Relaxed surfaces of Gd2Ti2O7 (Fd-3m)

Miller indices refer to the conventional cell with roughly a = 10.2 Å. A slab's termination, or an adsorbate's site, needn't be the most stable one. Unless it was free, the lattice is the bulk crystal's, which may come from another functional.

A (110) slab (12 Gd, 42 O and 12 Ti atoms), relaxed in r2SCAN with the first 22 atoms held:
66
Lattice="7.1961 0 0 0 10.1769 0 0 0 24.7163" pbc="T T F"
Ti 0 0 11.288
Ti 3.598 0 11.288
O 1.799 0.79 11.288
O 5.397 3.334 11.288
O 1.799 3.816 11.288
Gd 0 5.088 11.288
Gd 3.598 5.088 11.288
O 5.397 6.361 11.288
O 1.799 6.843 11.288
O 5.397 9.387 11.288
O 3.939 1.272 12.746
O 6.855 1.272 12.746
O 0.341 8.905 12.746
O 3.257 8.905 12.746
Gd 1.799 2.544 13.087
Ti 5.397 2.544 13.087
Ti 1.799 7.633 13.087
Gd 5.397 7.633 13.087
O 3.939 3.816 13.428
O 6.855 3.816 13.428
O 0.341 6.361 13.428
O 3.257 6.361 13.428
O 1.799 4.899 7.242
O 5.397 5.277 7.242
O 1.799 1.273 7.666
O 5.397 1.648 7.693
O 1.799 8.528 7.693
O 5.397 8.904 7.666
Gd 0 0 7.83
Gd 3.598 0 7.83
Ti 0 5.088 7.845
Ti 3.598 5.088 7.845
O 3.781 3.768 9.039
O 7.013 3.768 9.039
O 0.183 6.408 9.039
O 3.415 6.408 9.039
Ti 5.397 2.399 9.363
Ti 1.799 7.778 9.363
Gd 1.799 2.391 9.548
Gd 5.397 7.786 9.548
O 3.937 1.265 9.784
O 6.857 1.265 9.784
O 0.339 8.912 9.784
O 3.259 8.912 9.784
O 5.397 1.61 14.889
O 1.799 4.233 14.909
O 5.397 5.944 14.909
O 1.799 8.567 14.889
O 1.8 1.366 15.001
Ti 0 5.089 15.031
Ti 3.598 5.088 15.031
O 5.397 8.811 15.001
Gd 0.001 0 15.29
Gd 3.599 0 15.288
O 4.051 3.847 16.309
O 6.744 3.848 16.31
O 0.453 6.329 16.309
O 3.146 6.329 16.309
Ti 5.397 2.389 16.55
Gd 1.796 2.793 16.638
Gd 5.396 7.384 16.638
Ti 1.799 7.788 16.55
O 3.843 1.459 17.032
O 6.955 1.46 17.03
O 0.243 8.718 17.031
O 3.355 8.717 17.031

A (111) slab (8 Gd, 28 O and 8 Ti atoms, net moment 0.1 μB), relaxed in r2SCAN with the first 18 atoms held:
44
Lattice="7.1961 0 0 -3.5981 6.232 0 0 0 25.6623" pbc="T T F"
O 3.939 0.197 11.185
O 6.855 0.197 11.185
O 5.397 2.722 11.185
Ti 0 2.077 11.641
Ti 3.598 2.077 11.641
Gd -1.799 5.193 11.641
Ti 1.799 5.193 11.641
O 1.799 1.433 12.097
O 0.341 3.958 12.097
O 3.257 3.958 12.097
O -0.341 1.88 13.566
O 3.939 1.88 13.566
O 1.799 5.587 13.566
O -1.799 5.193 13.844
Gd 1.799 1.039 14.579
Ti 5.397 1.039 14.579
Gd 0 4.155 14.579
Gd 3.598 4.155 14.579
O 1.802 1.329 7.88
O 0.252 4.009 7.882
O 3.348 4.007 7.88
O 5.398 1.038 8.041
Ti 1.804 3.113 8.506
Gd 3.617 0.011 8.733
Gd 7.179 0.01 8.73
Gd 5.397 3.094 8.733
O -1.798 5.193 9.542
O 0.377 2.295 9.875
O 3.221 2.295 9.875
O 1.799 4.758 9.875
O 1.799 3.116 15.643
O 3.864 0.154 15.684
O 6.929 0.154 15.684
O 5.397 2.808 15.684
Ti 3.665 0.038 17.494
Ti 7.128 0.039 17.495
O 1.799 0.581 17.542
Ti 5.397 3.039 17.494
O -0.396 4.383 17.541
O 3.995 4.384 17.542
Gd 1.8 3.115 17.796
O -0.378 1.859 18.077
O 3.976 1.859 18.076
O 1.799 5.63 18.077

A (111) slab (32 Gd, 112 O and 32 Ti atoms), relaxed in r2SCAN with the first 76 atoms held:
176
Lattice="14.3923 0 0 -7.1961 12.4641 0 0 0 27.1312" pbc="T T F"
Ti 0 2.077 11.641
Ti 3.598 2.077 11.641
Ti 7.196 2.077 11.641
Ti 10.794 2.077 11.641
Gd -1.799 5.193 11.641
Ti 1.799 5.193 11.641
Gd 5.397 5.193 11.641
Ti 8.995 5.193 11.641
Ti -3.598 8.309 11.641
Ti 0 8.309 11.641
Ti 3.598 8.309 11.641
Ti 7.196 8.309 11.641
Gd -5.397 11.425 11.641
Ti -1.799 11.425 11.641
Gd 1.799 11.425 11.641
Ti 5.397 11.425 11.641
O 1.799 1.433 12.097
O 8.995 1.433 12.097
O 0.341 3.958 12.097
O 3.257 3.958 12.097
O 7.537 3.958 12.097
O 10.453 3.958 12.097
O -1.799 7.665 12.097
O 5.397 7.665 12.097
O -3.257 10.19 12.097
O -0.341 10.19 12.097
O 3.939 10.19 12.097
O 6.855 10.19 12.097
O -0.341 1.88 13.566
O 3.939 1.88 13.566
O 6.855 1.88 13.566
O 11.135 1.88 13.566
O 1.799 5.587 13.566
O 8.995 5.587 13.566
O -3.939 8.112 13.566
O 0.341 8.112 13.566
O 3.257 8.112 13.566
O 7.537 8.112 13.566
O -1.799 11.819 13.566
O 5.397 11.819 13.566
O -1.799 5.193 13.844
O 5.397 5.193 13.844
O -5.397 11.425 13.844
O 1.799 11.425 13.844
Gd 1.799 1.039 14.579
Ti 5.397 1.039 14.579
Gd 8.995 1.039 14.579
Ti 12.593 1.039 14.579
Gd 0 4.155 14.579
Gd 3.598 4.155 14.579
Gd 7.196 4.155 14.579
Gd 10.794 4.155 14.579
Gd -1.799 7.271 14.579
Ti 1.799 7.271 14.579
Gd 5.397 7.271 14.579
Ti 8.995 7.271 14.579
Gd -3.598 10.387 14.579
Gd 0 10.387 14.579
Gd 3.598 10.387 14.579
Gd 7.196 10.387 14.579
O 1.799 3.116 15.313
O 8.995 3.116 15.313
O -1.799 9.348 15.313
O 5.397 9.348 15.313
O 3.939 0.197 15.592
O 6.855 0.197 15.592
O 11.135 0.197 15.592
O 14.051 0.197 15.592
O 5.397 2.722 15.592
O 12.593 2.722 15.592
O 0.341 6.429 15.592
O 3.257 6.429 15.592
O 7.537 6.429 15.592
O 10.453 6.429 15.592
O 1.799 8.954 15.592
O 8.995 8.954 15.592
O 1.799 1.327 7.793
O 0.25 4.01 7.793
O 3.349 4.01 7.793
O 7.488 4.035 7.796
O 10.503 4.035 7.796
O -1.84 7.583 7.796
O 5.439 7.583 7.796
O -3.349 10.194 7.796
O 6.947 10.194 7.796
O 5.424 1.023 7.943
O 12.567 1.023 7.943
O 1.799 7.301 7.943
O 8.996 7.27 7.926
Ti 1.8 3.116 8.473
Gd 7.206 6.237 8.636
Gd 10.785 6.237 8.634
Gd 8.996 9.337 8.636
Gd 0.032 0.094 8.707
Gd 3.566 0.095 8.708
Gd -1.7 3.096 8.708
Gd 5.299 3.096 8.708
Ti 8.996 3.452 8.67
Gd 0.067 6.156 8.708
Gd 3.532 6.157 8.707
Ti -2.09 9.18 8.67
Ti 5.689 9.18 8.67
Gd 7.022 0.101 9.016
Gd 10.969 0.101 9.016
Gd 1.799 9.146 9.016
O 1.799 11.425 9.149
O -1.806 5.198 9.472
O 5.405 5.197 9.472
O -5.397 11.417 9.472
O 7.632 2.168 9.678
O 10.357 2.168 9.678
O 8.996 4.911 9.734
O -3.353 8.45 9.734
O 6.951 8.451 9.734
O -0.297 8.643 9.678
O 3.895 8.642 9.678
O -1.659 11.002 9.678
O 5.257 11.002 9.678
O 0.319 2.261 9.753
O 3.278 2.262 9.754
O 1.799 4.825 9.753
O 3.986 0.176 11.163
O 14.004 0.177 11.164
O 5.438 2.692 11.163
O 12.552 2.692 11.163
O 7.547 6.435 11.233
O 10.442 6.435 11.235
O 0.347 6.48 11.163
O 3.251 6.48 11.164
O 8.995 8.943 11.233
O 6.887 0.179 11.259
O 11.103 0.178 11.259
O 1.799 8.991 11.259
O 1.799 0.934 16.746
O -0.091 4.207 16.748
O 3.689 4.207 16.746
O 6.92 4.349 17.036
O 11.07 4.347 17.034
O -1.828 6.936 17.034
O 5.427 6.936 17.036
O -3.904 10.528 17.036
O 7.501 10.528 17.036
O 8.995 0.657 17.249
O 0.33 10.578 17.249
O 3.266 10.578 17.249
Ti 7.002 0.112 17.424
Ti 10.988 0.112 17.424
Ti 7.238 6.258 17.386
Ti 10.749 6.258 17.387
Ti 1.799 9.124 17.424
Ti 8.993 9.299 17.386
Ti 0.223 0.062 17.549
Ti 3.375 0.06 17.548
Gd 1.799 3.116 17.533
Ti -1.639 3.281 17.547
Ti 5.234 3.28 17.548
Ti -0.063 6.011 17.547
Ti 3.656 6.008 17.549
Gd 8.995 3.043 17.584
Gd -1.736 9.385 17.584
Gd 5.331 9.386 17.584
O -0.33 1.886 18.018
O 3.927 1.887 18.019
O 6.78 1.901 17.967
O 11.209 1.9 17.968
O 1.8 5.574 18.018
O 8.996 5.649 17.967
O 0.361 8.039 17.968
O 3.237 8.04 17.967
O -3.992 8.08 17.967
O 7.593 8.08 17.969
O -1.854 11.874 17.967
O 5.45 11.873 17.967
O -1.22 4.859 18.614
O 4.814 4.857 18.616
O -5.398 12.099 18.616
